Relaxed structures from a DFT study of an adatom of O on free-standing monolayer SnS (puckered)

They can include metastable forms and reference structures, such as a clean host or a free molecule. Learned potentials proposed many of the starting structures, and made any amorphous part.

A slab (OS50Sn50, charge -1, net moment 1 μB), relaxed in HSE06:
101
Lattice="19.8228 0 0 0 22.1929 0 0 0 19" pbc="T T F"
Sn 15.936 8.714 7.242
Sn 19.741 8.714 7.244
Sn 15.916 4.536 7.28
Sn 19.769 4.535 7.278
Sn 3.968 0.025 7.436
Sn 11.888 0.026 7.436
S 17.842 2.775 7.351
Sn 3.937 4.376 7.371
Sn 7.928 4.393 7.385
Sn 11.92 4.372 7.371
S 17.837 6.986 7.363
Sn 3.928 8.824 7.365
Sn 11.93 8.822 7.364
Sn 7.929 8.852 7.381
Sn 3.948 13.304 7.413
Sn 7.929 13.294 7.421
Sn 11.908 13.305 7.412
Sn 15.869 13.274 7.379
Sn 19.811 13.274 7.38
Sn 0.001 17.753 7.436
Sn 3.967 17.752 7.441
Sn 11.89 17.752 7.44
Sn 15.857 17.753 7.435
Sn 0.024 22.188 7.446
Sn 7.928 22.161 7.421
Sn 15.832 22.187 7.447
Sn 7.928 17.771 7.45
S 1.98 2.652 7.741
S 13.878 2.652 7.741
S 1.976 7.059 7.718
S 5.942 7.121 7.742
S 9.915 7.12 7.741
S 13.881 7.055 7.717
S 17.84 11.542 7.732
S 1.982 11.572 7.748
S 13.874 11.573 7.748
S 5.954 2.661 7.784
S 9.901 2.659 7.785
S 5.938 11.56 7.769
S 9.919 11.56 7.769
S 1.982 16.016 7.803
S 5.949 16.019 7.811
S 9.907 16.019 7.811
S 13.875 16.016 7.802
S 17.84 16.026 7.8
S 5.945 20.433 7.807
S 9.911 20.433 7.807
S 1.985 20.458 7.817
S 13.872 20.458 7.816
S 17.84 20.459 7.821
S 0.025 4.784 9.844
S 15.833 4.78 9.847
S 15.883 9.23 9.795
S 19.795 9.229 9.796
S 3.971 0.482 9.943
S 7.928 0.456 9.938
S 11.884 0.48 9.943
S 3.939 4.903 9.882
S 7.929 4.915 9.89
S 11.917 4.901 9.882
S 3.936 9.306 9.879
S 7.929 9.333 9.899
S 11.922 9.304 9.878
S 3.961 13.773 9.934
S 7.929 13.769 9.939
S 11.895 13.775 9.933
S 15.864 13.766 9.901
S 19.816 13.766 9.902
S 0.028 0.469 9.994
S 15.828 0.467 9.995
Sn 17.839 2.095 10.001
S 0.006 18.231 9.954
S 3.96 18.234 9.957
S 7.928 18.236 9.967
S 11.897 18.234 9.957
S 15.851 18.232 9.954
Sn 1.875 6.623 10.241
Sn 13.981 6.62 10.24
Sn 17.839 10.92 10.236
Sn 1.889 10.977 10.244
Sn 13.967 10.977 10.244
Sn 5.944 2.198 10.306
Sn 9.912 2.197 10.307
Sn 1.978 2.327 10.281
Sn 13.877 2.326 10.281
Sn 5.921 6.629 10.258
Sn 9.936 6.629 10.257
Sn 5.917 11.045 10.276
Sn 9.942 11.044 10.275
Sn 1.966 15.491 10.311
Sn 5.94 15.505 10.319
Sn 9.917 15.506 10.319
Sn 13.891 15.491 10.311
Sn 17.84 15.481 10.306
Sn 17.84 19.949 10.333
Sn 1.985 19.975 10.335
Sn 5.943 19.982 10.325
Sn 9.914 19.982 10.325
Sn 13.872 19.976 10.335
Sn 17.843 5.041 11.573
O 17.841 3.042 11.758

A slab (OS50Sn50, charge -1, net moment 1 μB), relaxed in HSE06:
101
Lattice="19.8228 0 0 0 22.1929 0 0 0 19" pbc="T T F"
Sn 15.96 4.234 7.243
Sn 19.722 4.234 7.243
Sn 7.929 4.428 7.236
Sn 7.929 8.844 7.204
Sn 3.922 8.855 7.228
Sn 11.937 8.855 7.227
Sn 7.929 13.292 7.235
Sn 3.886 4.346 7.259
Sn 11.972 4.346 7.259
Sn 15.888 8.822 7.259
Sn 19.793 8.822 7.259
Sn 3.962 13.308 7.267
Sn 11.897 13.308 7.266
Sn 7.929 17.733 7.305
Sn 7.929 22.175 7.307
Sn 15.874 13.363 7.351
Sn 19.807 13.363 7.351
Sn 3.991 17.768 7.355
Sn 11.868 17.767 7.354
Sn 3.959 22.185 7.359
Sn 11.9 22.185 7.359
S 17.841 2.536 7.536
Sn 0.071 17.812 7.489
Sn 15.788 17.812 7.489
Sn 15.932 22.189 7.549
Sn 19.749 22.189 7.549
S 1.962 7.131 7.626
S 5.914 7.123 7.572
S 9.944 7.123 7.572
S 13.896 7.131 7.626
S 5.949 11.551 7.594
S 9.909 11.551 7.594
S 1.946 2.56 7.716
S 13.913 2.56 7.717
S 5.942 2.705 7.653
S 9.916 2.704 7.653
S 17.841 7.084 7.65
S 1.947 11.613 7.654
S 13.912 11.613 7.654
S 17.841 11.621 7.703
S 2.022 16.004 7.734
S 5.959 15.989 7.664
S 9.9 15.989 7.664
S 13.836 16.004 7.734
S 5.967 20.444 7.724
S 9.891 20.444 7.723
S 2.024 20.444 7.799
S 13.835 20.444 7.798
S 17.841 16.147 7.869
S 17.84 20.378 8.09
S 3.94 4.906 9.75
S 11.918 4.906 9.749
S 7.929 4.963 9.738
S 7.929 9.309 9.717
S 3.957 9.355 9.742
S 11.902 9.355 9.742
S 7.929 0.521 9.811
S 15.863 4.838 9.774
S 19.818 4.838 9.773
S 15.863 9.34 9.777
S 19.818 9.34 9.776
S 4.007 13.728 9.785
S 7.929 13.735 9.758
S 11.852 13.728 9.785
S 7.929 18.178 9.83
S 4.004 0.52 9.868
S 11.855 0.52 9.868
S 0.009 13.814 9.883
S 15.849 13.814 9.883
S 4.062 18.2 9.87
S 11.797 18.2 9.87
S 0.161 0.373 10.043
S 15.698 0.373 10.043
S 0.31 18.136 10.037
S 15.548 18.136 10.037
Sn 1.912 6.592 10.141
Sn 13.947 6.592 10.141
Sn 5.916 6.667 10.094
Sn 9.943 6.667 10.094
Sn 5.951 11.067 10.112
Sn 9.908 11.068 10.112
Sn 5.959 2.257 10.186
Sn 9.899 2.257 10.186
Sn 17.841 6.52 10.171
Sn 17.841 11.045 10.2
Sn 1.974 11.066 10.161
Sn 13.884 11.066 10.161
Sn 5.965 15.477 10.176
Sn 9.894 15.478 10.176
Sn 5.996 19.941 10.234
Sn 9.863 19.941 10.234
Sn 1.967 2.261 10.267
Sn 13.892 2.261 10.267
Sn 2.044 15.508 10.252
Sn 13.814 15.508 10.252
Sn 17.841 15.485 10.334
Sn 2.137 20.046 10.328
Sn 13.721 20.046 10.328
Sn 17.841 19.402 10.44
Sn 17.841 0.623 11.586
O 17.841 20.825 11.796

A slab (OS50Sn50, charge -2), relaxed in r2SCAN+rVV10:
101
Lattice="19.7938 0 0 0 21.7673 0 0 0 19" pbc="T T F"
Sn 7.922 8.685 7.046
Sn 11.871 8.685 7.046
Sn 3.962 8.702 7.125
Sn 15.831 8.702 7.125
Sn 7.924 13.034 7.055
Sn 11.868 13.034 7.055
Sn 0 8.725 7.176
Sn 3.945 13.141 7.206
Sn 15.848 13.14 7.206
Sn 7.895 4.242 7.331
Sn 11.898 4.242 7.332
Sn 3.958 4.302 7.343
Sn 15.836 4.302 7.342
Sn -0.001 13.189 7.291
Sn 0 4.32 7.379
S 9.897 11.248 7.406
Sn 7.912 17.481 7.425
Sn 11.88 17.482 7.425
S 9.897 6.961 7.518
S 5.915 11.35 7.482
S 13.878 11.35 7.482
S 1.974 6.997 7.627
S 5.933 6.977 7.568
S 13.86 6.977 7.567
S 17.819 6.997 7.627
S 1.968 11.397 7.596
S 17.824 11.397 7.596
Sn 3.96 17.415 7.562
Sn 15.832 17.415 7.563
Sn 7.833 21.749 7.629
Sn 11.96 21.749 7.629
S 6.004 15.661 7.686
S 13.788 15.662 7.686
S 9.897 15.753 7.687
Sn -0.001 17.559 7.807
S 9.897 2.541 7.855
S 5.912 2.564 7.901
S 13.882 2.564 7.9
S 1.995 2.667 7.933
S 17.799 2.667 7.933
S 1.967 15.695 7.909
S 17.824 15.695 7.908
Sn 0 21.564 7.914
Sn 3.749 21.62 7.865
Sn 16.044 21.621 7.864
S 9.897 20.073 7.997
S 5.853 20.016 8.138
S 13.941 20.017 8.138
S 1.892 19.945 8.705
S 17.901 19.946 8.705
S 7.919 9.189 9.537
S 11.874 9.189 9.538
S 3.978 9.209 9.625
S 15.814 9.208 9.625
S 7.972 13.351 9.563
S 11.822 13.352 9.563
S -0.001 9.216 9.683
S 4.016 13.434 9.734
S 15.776 13.434 9.734
S 7.936 4.915 9.784
S 11.857 4.915 9.784
S 3.998 4.959 9.814
S 15.795 4.959 9.813
S 19.792 13.433 9.84
S 0 4.973 9.856
Sn 5.975 10.957 10.026
Sn 9.896 10.968 9.969
Sn 13.817 10.956 10.027
S 7.957 17.766 9.988
S 11.835 17.766 9.988
S 7.906 0.498 10.129
S 11.888 0.497 10.129
Sn 5.98 6.695 10.123
Sn 9.896 6.684 10.079
Sn 13.813 6.695 10.123
Sn 2.001 10.942 10.114
Sn 17.792 10.941 10.114
S 4.162 17.438 10.076
S 15.631 17.44 10.078
S 0 0.851 10.239
Sn 2.01 6.693 10.177
Sn 17.784 6.693 10.176
Sn 9.896 15.035 10.156
Sn 5.922 15.22 10.227
Sn 13.87 15.22 10.227
S 3.935 0.609 10.292
S 15.859 0.61 10.292
Sn 9.897 2.232 10.408
Sn 1.984 15.161 10.406
Sn 17.806 15.162 10.406
S -0.001 17.411 10.36
Sn 5.936 2.285 10.463
Sn 13.858 2.285 10.462
Sn 1.993 2.46 10.51
Sn 17.801 2.461 10.51
Sn 9.896 19.51 10.476
Sn 5.892 19.321 10.59
Sn 13.899 19.321 10.59
Sn 1.74 19.367 11.326
Sn 18.055 19.368 11.326
O 0.001 20.107 11.954

A slab (OS50Sn50, charge -2), relaxed in r2SCAN+rVV10:
101
Lattice="19.7938 0 0 0 21.7673 0 0 0 19" pbc="T T F"
Sn 7.915 8.69 7.025
Sn 7.915 13.005 6.982
Sn 7.915 4.354 7.14
Sn 3.883 8.675 7.077
Sn 11.947 8.673 7.076
Sn 3.935 13.063 7.059
Sn 11.895 13.062 7.057
Sn 7.915 17.398 7.123
Sn 7.915 0.017 7.218
Sn 3.861 4.29 7.193
Sn 11.97 4.289 7.193
Sn 15.878 8.651 7.173
Sn 19.746 8.652 7.174
Sn 15.86 13.158 7.204
Sn 19.764 13.159 7.205
Sn 3.964 17.425 7.181
Sn 11.865 17.425 7.179
Sn 15.992 4.061 7.341
Sn 19.632 4.061 7.341
Sn 3.919 21.763 7.305
Sn 11.911 21.763 7.304
S 5.928 11.281 7.403
S 9.903 11.281 7.402
Sn 0.005 17.546 7.408
Sn 15.824 17.545 7.405
S 5.891 6.975 7.475
S 9.939 6.974 7.475
S 1.919 11.386 7.527
S 13.911 11.385 7.525
S 5.958 15.653 7.5
S 9.871 15.653 7.498
S 5.926 2.645 7.621
S 9.904 2.645 7.62
S 1.93 6.95 7.581
S 13.901 6.949 7.58
S 17.812 11.401 7.609
S 2.006 15.693 7.587
S 13.824 15.694 7.585
Sn 15.993 21.602 7.607
Sn 19.632 21.605 7.608
S 1.952 2.505 7.742
S 13.879 2.505 7.742
S 17.812 6.928 7.662
S 5.954 20.053 7.651
S 9.876 20.054 7.651
S 17.812 15.808 7.761
S 2.039 19.983 7.813
S 13.791 19.983 7.811
S 17.812 2.38 8.034
S 17.813 19.898 8.504
S 7.916 9.149 9.526
S 7.915 13.403 9.502
S 7.915 4.896 9.633
S 3.94 9.195 9.578
S 11.891 9.194 9.577
S 4.009 13.433 9.565
S 11.821 13.434 9.563
S 7.915 0.491 9.735
S 3.954 4.844 9.68
S 11.877 4.843 9.68
S 15.832 9.192 9.68
S 19.792 9.192 9.681
S 0.007 13.571 9.739
S 15.823 13.571 9.737
S 4.093 17.753 9.715
S 7.915 17.788 9.659
S 11.738 17.753 9.713
S 4.035 0.47 9.82
S 11.796 0.469 9.82
S 0.008 4.773 9.822
S 15.823 4.772 9.823
Sn 5.934 10.924 9.947
Sn 9.896 10.923 9.946
S 0.289 17.674 9.926
S 15.54 17.674 9.923
Sn 5.917 6.614 10.015
Sn 9.914 6.614 10.015
Sn 13.848 10.929 10.049
Sn 5.951 15.144 10.016
Sn 9.879 15.145 10.015
S 0.255 0.309 10.057
S 15.575 0.306 10.056
Sn 1.934 6.529 10.118
Sn 13.896 6.529 10.118
Sn 1.982 10.93 10.051
Sn 17.812 10.901 10.116
Sn 2.001 15.314 10.132
Sn 13.827 15.313 10.13
Sn 5.957 2.229 10.156
Sn 9.873 2.228 10.155
Sn 17.812 6.455 10.199
Sn 17.811 15.265 10.245
Sn 5.986 19.524 10.152
Sn 9.845 19.523 10.152
Sn 2.021 2.184 10.289
Sn 13.809 2.183 10.289
Sn 2.109 19.504 10.325
Sn 13.721 19.504 10.323
Sn 17.811 19.164 11.173
Sn 17.811 1.08 11.326
O 17.814 20.969 12.018

A slab (OS50Sn50, charge -2), relaxed in r2SCAN+rVV10:
101
Lattice="19.7938 0 0 0 21.7673 0 0 0 19" pbc="T T F"
S 17.707 2.986 6.959
Sn 15.747 4.457 7.385
Sn 19.495 4.69 7.351
S 17.864 6.883 7.597
Sn 19.768 8.662 7.601
Sn 3.869 4.198 7.746
Sn 11.918 4.257 7.747
Sn 15.882 8.638 7.666
Sn 7.909 4.322 7.783
Sn 3.943 8.738 7.772
Sn 7.907 8.727 7.798
Sn 11.872 8.766 7.789
Sn 11.876 0.019 7.896
Sn 3.901 0.116 7.909
Sn 3.945 13.124 7.9
Sn 7.912 13.123 7.902
Sn 11.896 13.105 7.905
Sn 15.851 13.101 7.873
Sn 19.79 13.112 7.873
Sn 11.868 17.421 7.938
Sn 3.968 17.466 7.939
Sn 7.903 21.69 7.887
Sn 19.791 0.025 8.047
Sn 7.916 17.469 7.95
Sn 15.836 17.477 7.982
Sn 19.79 17.488 7.979
Sn 15.816 21.76 8.03
S 1.997 7.002 8.083
S 13.825 7.04 8.132
S 2.052 2.373 8.193
S 13.843 2.495 8.161
S 5.954 2.584 8.242
S 9.892 2.601 8.229
S 5.927 6.994 8.153
S 9.898 7.005 8.165
S 1.975 11.386 8.244
S 13.883 11.355 8.242
S 17.821 11.371 8.225
S 5.928 11.378 8.275
S 9.895 11.379 8.281
S 5.938 15.708 8.342
S 9.904 15.67 8.341
S 13.837 20.026 8.35
S 1.977 20.061 8.345
S 1.978 15.73 8.361
S 13.861 15.705 8.366
S 17.815 15.743 8.375
S 5.98 19.968 8.355
S 9.892 19.992 8.357
S 17.803 19.987 8.435
S 19.745 4.625 9.99
S 15.868 4.696 10.009
Sn 17.82 2.093 10.244
S 3.897 4.798 10.23
S 11.923 4.816 10.239
S 15.903 9.017 10.223
S 19.749 9.028 10.178
S 7.914 4.831 10.281
S 3.932 9.124 10.308
S 7.909 9.144 10.327
S 11.889 9.148 10.325
S 4.022 0.421 10.444
S 7.935 0.473 10.396
S 11.865 0.479 10.404
S 3.95 13.505 10.432
S 7.91 13.514 10.434
S 11.897 13.471 10.436
S 15.849 13.501 10.411
S 19.791 13.513 10.41
S 7.946 17.811 10.486
S 11.867 17.846 10.456
S 0.027 17.887 10.51
S 3.973 17.873 10.456
S 15.799 17.876 10.514
S 0.092 0.34 10.598
S 15.729 0.347 10.572
Sn 1.766 6.431 10.576
Sn 14.04 6.461 10.624
Sn 1.954 2.246 10.741
Sn 13.911 2.283 10.734
Sn 5.869 6.519 10.667
Sn 9.941 6.53 10.679
Sn 17.832 10.723 10.717
Sn 1.878 10.761 10.727
Sn 13.963 10.767 10.734
Sn 5.946 2.19 10.782
Sn 9.913 2.21 10.769
Sn 5.904 10.857 10.777
Sn 9.908 10.869 10.786
Sn 1.973 15.239 10.869
Sn 9.912 15.235 10.858
Sn 13.867 15.214 10.875
Sn 17.818 15.215 10.876
Sn 5.922 15.253 10.86
Sn 5.948 19.595 10.866
Sn 9.907 19.574 10.875
Sn 17.81 19.583 10.948
Sn 1.981 19.683 10.889
Sn 13.849 19.661 10.896
Sn 17.826 4.986 11.792
O 17.797 3 12.041

A slab (OS50Sn50, charge -2), relaxed in HSE06:
101
Lattice="19.8228 0 0 0 22.1929 0 0 0 19" pbc="T T F"
Sn 7.929 8.824 6.949
Sn 7.929 13.232 6.936
Sn 3.902 8.832 6.997
Sn 11.956 8.832 6.997
Sn 3.955 13.303 7.019
Sn 11.904 13.303 7.02
Sn 3.849 4.3 7.126
Sn 12.009 4.301 7.124
Sn 7.929 4.393 7.081
Sn 15.899 8.816 7.074
Sn 19.782 8.816 7.074
Sn 7.93 17.734 7.126
Sn 15.977 4.173 7.157
Sn 19.704 4.173 7.159
Sn 15.881 13.421 7.177
Sn 19.8 13.421 7.176
Sn 3.983 17.744 7.18
Sn 11.876 17.745 7.18
Sn 7.929 22.182 7.206
S 5.899 7.11 7.34
S 9.959 7.11 7.34
S 5.947 11.506 7.295
S 9.913 11.507 7.296
Sn 3.911 22.176 7.31
Sn 11.948 22.176 7.308
S 1.942 7.12 7.442
S 13.916 7.12 7.442
S 1.925 11.634 7.42
S 13.933 11.634 7.42
S 5.973 15.98 7.438
S 9.886 15.98 7.438
Sn 0.021 17.867 7.443
Sn 15.839 17.869 7.443
S 5.931 2.683 7.531
S 9.927 2.683 7.53
S 17.841 7.08 7.49
S 17.84 11.663 7.508
S 2.029 16.005 7.532
S 13.831 16.007 7.533
S 1.934 2.524 7.645
S 13.925 2.525 7.642
S 17.84 2.504 7.562
S 5.959 20.459 7.609
S 9.899 20.459 7.609
S 17.841 16.134 7.731
Sn 16.045 21.98 7.674
Sn 19.638 21.981 7.677
S 2.02 20.391 7.788
S 13.839 20.391 7.786
S 17.842 20.226 8.549
S 7.929 9.306 9.443
S 3.95 9.374 9.494
S 11.909 9.374 9.494
S 4.039 13.669 9.521
S 7.929 13.656 9.453
S 11.82 13.67 9.522
S 3.945 4.942 9.59
S 11.914 4.941 9.588
S 7.929 4.998 9.555
S 15.863 9.375 9.577
S 19.818 9.375 9.576
S 7.929 0.525 9.709
S -0.001 4.874 9.663
S 15.859 4.875 9.661
S 0.017 13.839 9.71
S 15.841 13.839 9.71
S 4.118 18.111 9.71
S 7.93 18.149 9.656
S 11.741 18.112 9.71
S 4.019 0.516 9.809
S 11.839 0.516 9.807
Sn 5.951 11.091 9.827
Sn 9.908 11.091 9.827
Sn 5.918 6.713 9.871
Sn 9.941 6.712 9.87
Sn 1.985 11.106 9.926
Sn 13.873 11.105 9.926
Sn 5.97 15.39 9.934
Sn 9.889 15.391 9.935
Sn 1.919 6.628 9.966
Sn 13.939 6.627 9.966
Sn 17.84 6.555 10.019
Sn 17.84 11.082 9.995
S 0.357 17.976 9.952
S 15.503 17.979 9.952
S 0.211 0.364 10.103
S 15.646 0.362 10.099
Sn 5.959 2.261 10.067
Sn 9.901 2.261 10.066
Sn 2.03 15.569 10.06
Sn 13.828 15.568 10.06
Sn 6.006 19.893 10.096
Sn 9.853 19.894 10.096
Sn 13.873 2.25 10.195
Sn 1.986 2.25 10.199
Sn 17.841 15.517 10.191
Sn 2.15 19.837 10.28
Sn 13.71 19.84 10.279
Sn 17.841 19.377 11.158
Sn 17.838 0.872 11.543
O 17.836 21.152 12.064

A slab (OS50Sn50, charge +2), relaxed in HSE06:
101
Lattice="19.8228 0 0 0 22.1929 0 0 0 19" pbc="T T F"
Sn 0.017 17.684 7.348
Sn 15.819 17.664 7.345
Sn 11.871 22.16 7.345
Sn 3.999 0.047 7.397
Sn 7.931 0.04 7.377
Sn 3.958 4.398 7.413
Sn 0.021 4.517 7.403
Sn 4.112 8.915 7.405
Sn 0.288 9.185 7.385
Sn 11.913 13.238 7.422
Sn 15.812 13.244 7.39
Sn 4.046 13.325 7.388
Sn 8.007 13.349 7.411
Sn 19.759 13.272 7.365
Sn 7.93 17.687 7.356
Sn 3.959 17.783 7.382
Sn 11.907 17.776 7.394
Sn 0.063 0.142 7.48
Sn 15.82 0.13 7.458
Sn 7.924 4.443 7.471
Sn 15.725 8.706 7.509
Sn 7.931 8.852 7.472
Sn 11.86 4.699 7.553
Sn 11.827 8.873 7.56
S 17.884 2.796 7.701
S 1.88 11.404 7.72
S 5.886 15.937 7.729
S 9.913 20.458 7.748
S 17.817 20.547 7.735
S 1.948 2.671 7.838
S 5.931 2.685 7.839
S 17.252 6.453 7.829
S 2.073 7.308 7.786
S 13.882 11.463 7.835
S 6.001 11.645 7.816
S 17.808 11.556 7.794
S 1.973 16.025 7.797
S 9.949 16.007 7.773
S 13.877 16.002 7.824
S 17.841 15.972 7.772
S 1.966 20.516 7.755
S 5.977 20.488 7.765
S 13.895 20.475 7.761
S 9.973 2.796 7.853
S 14.128 3.083 7.918
S 5.984 7.109 7.869
S 9.884 7.094 7.947
S 9.927 11.557 7.878
S 13.765 7.101 8.052
Sn 16.195 4.291 8.411
S 3.939 0.451 9.949
S 7.95 0.501 9.913
S 11.949 0.525 9.861
S 3.926 4.925 9.929
S 19.765 9.287 9.904
S 4.02 9.435 9.938
S 0.01 13.735 9.894
S 3.899 13.707 9.906
S 15.846 13.742 9.921
S 11.915 13.764 9.944
S 7.942 13.868 9.937
S 0.01 18.235 9.93
S 7.917 18.165 9.88
S 15.834 18.208 9.929
S 3.966 18.29 9.885
S 11.903 18.284 9.911
Sn 17.828 19.577 9.946
S 0.107 0.412 10.01
S 15.749 0.514 9.985
S 7.888 4.869 10.023
S 0.051 5.012 9.952
S 15.871 9.286 10.002
S 7.915 9.382 9.988
S 11.853 4.969 10.114
S 11.853 9.37 10.082
Sn 2.011 6.733 10.329
Sn 1.99 11.072 10.302
Sn 17.825 11.065 10.329
Sn 17.835 15.436 10.308
Sn 1.975 15.464 10.317
Sn 5.926 15.549 10.272
Sn 9.942 15.578 10.314
Sn 9.881 19.939 10.281
Sn 5.962 19.966 10.289
Sn 13.823 20.142 10.305
Sn 2.044 20.186 10.307
Sn 5.946 2.184 10.366
Sn 9.908 2.229 10.35
Sn 1.965 2.265 10.378
Sn 5.909 6.617 10.396
Sn 17.907 6.684 10.422
Sn 9.873 11.127 10.422
Sn 13.883 11.074 10.381
Sn 5.976 11.157 10.368
Sn 13.865 15.469 10.354
Sn 13.858 2.261 10.463
Sn 9.802 6.644 10.49
Sn 13.745 6.752 10.613
S 15.854 4.893 10.718
O 17.791 20.667 11.52
Sn 17.84 0.482 11.655

A slab (OS50Sn50, charge +2), relaxed in HSE06:
101
Lattice="19.8228 0 0 0 22.1929 0 0 0 19" pbc="T T F"
Sn 0.025 17.659 7.345
Sn 7.918 17.679 7.349
Sn 15.835 17.685 7.348
Sn 3.979 22.156 7.345
Sn 7.915 0.034 7.375
Sn 11.851 0.046 7.394
Sn 11.887 4.398 7.421
Sn 15.823 4.515 7.414
Sn 11.735 8.914 7.422
Sn 15.566 9.174 7.417
Sn 0.03 13.236 7.403
Sn 3.93 13.232 7.427
Sn 7.845 13.342 7.414
Sn 11.809 13.312 7.392
Sn 15.906 13.268 7.381
Sn 3.939 17.767 7.393
Sn 11.89 17.78 7.377
Sn 0.033 0.136 7.461
Sn 15.787 0.153 7.483
Sn 7.926 4.443 7.475
Sn 0.112 8.709 7.527
Sn 7.911 8.847 7.476
Sn 3.989 4.704 7.56
Sn 4.015 8.874 7.573
S 17.791 2.798 7.688
S 13.969 11.4 7.738
S 9.964 15.935 7.723
S 5.932 20.45 7.748
S 17.858 20.556 7.733
S 9.914 2.681 7.839
S 13.896 2.669 7.845
S 18.409 6.455 7.847
S 13.774 7.303 7.803
S 1.961 11.456 7.848
S 9.85 11.638 7.825
S 17.856 11.553 7.813
S 1.966 15.999 7.828
S 5.898 15.998 7.769
S 13.879 16.028 7.799
S 17.832 15.969 7.778
S 1.952 20.477 7.766
S 9.87 20.483 7.758
S 13.889 20.52 7.752
S 5.873 2.797 7.854
S 1.719 3.092 7.925
S 9.861 7.109 7.879
S 5.917 11.555 7.883
S 5.955 7.094 7.959
S 2.075 7.102 8.062
Sn 19.47 4.294 8.418
S 11.906 0.442 9.945
S 3.898 0.525 9.858
S 7.895 0.494 9.91
S 11.915 4.92 9.938
S 15.9 9.286 9.937
S 0 13.74 9.933
S 11.949 13.711 9.909
S 15.838 13.743 9.908
S 3.93 13.763 9.948
S 7.908 13.865 9.937
S 0.016 18.215 9.929
S 7.93 18.158 9.872
S 15.844 18.241 9.929
S 3.943 18.272 9.909
S 11.884 18.292 9.88
Sn 17.847 19.588 9.944
S 15.745 0.417 10.015
S 0.106 0.51 9.991
S 7.956 4.863 10.027
S 15.795 5.002 9.966
S 19.795 9.285 10.022
S 7.927 9.383 9.991
S 11.825 9.432 9.956
S 3.993 4.97 10.123
S 3.988 9.365 10.096
Sn 13.832 6.726 10.343
Sn 13.851 11.073 10.322
Sn 17.843 11.062 10.35
Sn 17.836 15.438 10.315
Sn 9.922 15.549 10.267
Sn 13.869 15.47 10.321
Sn 5.906 15.576 10.313
Sn 5.965 19.927 10.281
Sn 9.883 19.963 10.282
Sn 2.026 20.134 10.309
Sn 13.804 20.184 10.302
Sn 5.939 2.226 10.351
Sn 9.898 2.178 10.365
Sn 13.877 2.259 10.383
Sn 9.932 6.613 10.406
Sn 17.758 6.675 10.44
Sn 1.961 11.073 10.395
Sn 5.97 11.125 10.428
Sn 9.867 11.156 10.378
Sn 1.982 15.465 10.36
Sn 1.992 2.263 10.464
Sn 6.045 6.641 10.501
Sn 2.101 6.751 10.622
S 19.811 4.882 10.727
O 17.889 20.677 11.519
Sn 17.837 0.491 11.655

A slab (OS50Sn50, charge +1, net moment 1 μB), relaxed in HSE06:
101
Lattice="19.8228 0 0 0 22.1929 0 0 0 19" pbc="T T F"
Sn 3.986 0.032 7.409
Sn 7.929 0.029 7.405
Sn 11.872 0.033 7.409
Sn 0.045 0.142 7.447
Sn 15.813 0.142 7.447
Sn 7.929 8.821 7.438
Sn 0 13.236 7.413
Sn 15.858 13.235 7.412
Sn 3.963 13.259 7.405
Sn 7.929 13.298 7.41
Sn 11.895 13.259 7.405
Sn 0.032 17.68 7.38
Sn 7.929 17.745 7.383
Sn 15.827 17.68 7.38
Sn 3.969 17.782 7.418
Sn 11.89 17.782 7.418
Sn 7.929 4.426 7.456
Sn 3.946 4.458 7.471
Sn 11.913 4.456 7.469
Sn 3.959 8.829 7.452
Sn 11.898 8.829 7.451
Sn 15.865 8.791 7.47
Sn 19.816 8.791 7.471
Sn 15.935 4.46 7.638
Sn 19.745 4.459 7.648
S 17.841 20.534 7.734
S 5.923 2.702 7.839
S 9.935 2.701 7.838
S 17.841 2.816 7.751
S 5.94 7.089 7.846
S 9.917 7.089 7.845
S 1.98 11.516 7.814
S 13.878 11.516 7.813
S 17.841 11.524 7.833
S 5.951 11.552 7.804
S 9.907 11.552 7.804
S 1.979 16.01 7.825
S 5.931 16.021 7.774
S 9.927 16.021 7.773
S 13.88 16.01 7.824
S 17.841 15.995 7.801
S 1.965 20.508 7.765
S 5.946 20.479 7.781
S 9.912 20.48 7.781
S 13.893 20.508 7.765
S 1.905 2.729 7.859
S 13.953 2.727 7.857
S 17.842 7.021 7.941
S 1.971 7.089 7.888
S 13.886 7.091 7.886
S 3.925 0.483 9.945
S 7.929 0.484 9.935
S 11.934 0.484 9.945
S 0.008 13.743 9.938
S 15.85 13.743 9.938
S 3.969 13.773 9.93
S 7.929 13.817 9.928
S 11.889 13.773 9.929
S 7.929 18.228 9.908
S 3.95 18.292 9.925
S 11.909 18.292 9.925
S 0.086 0.447 9.975
S 15.773 0.447 9.975
S 3.952 4.895 9.999
S 7.929 4.883 9.987
S 11.906 4.894 9.996
S -0.001 9.319 9.983
S 3.979 9.34 9.968
S 7.929 9.327 9.955
S 11.879 9.34 9.967
S 15.86 9.318 9.982
S 0.017 18.234 9.958
S 15.841 18.234 9.957
Sn 17.841 19.597 9.955
S 0.006 4.927 10.149
S 15.852 4.926 10.142
Sn 1.987 11.06 10.347
Sn 5.957 11.074 10.336
Sn 9.901 11.074 10.335
Sn 13.87 11.059 10.346
Sn 17.84 15.438 10.328
Sn 2.003 15.462 10.343
Sn 13.855 15.462 10.342
Sn 5.948 15.552 10.299
Sn 9.91 15.551 10.298
Sn 5.959 19.977 10.309
Sn 9.9 19.978 10.309
Sn 2.039 20.172 10.307
Sn 13.819 20.171 10.307
Sn 5.945 2.207 10.358
Sn 9.914 2.207 10.357
Sn 1.949 2.267 10.401
Sn 13.91 2.269 10.399
Sn 5.947 6.625 10.377
Sn 9.911 6.625 10.376
Sn 1.99 6.657 10.434
Sn 13.868 6.655 10.431
Sn 17.84 11.053 10.365
Sn 17.839 6.636 10.498
O 17.841 20.681 11.535
Sn 17.841 0.505 11.62
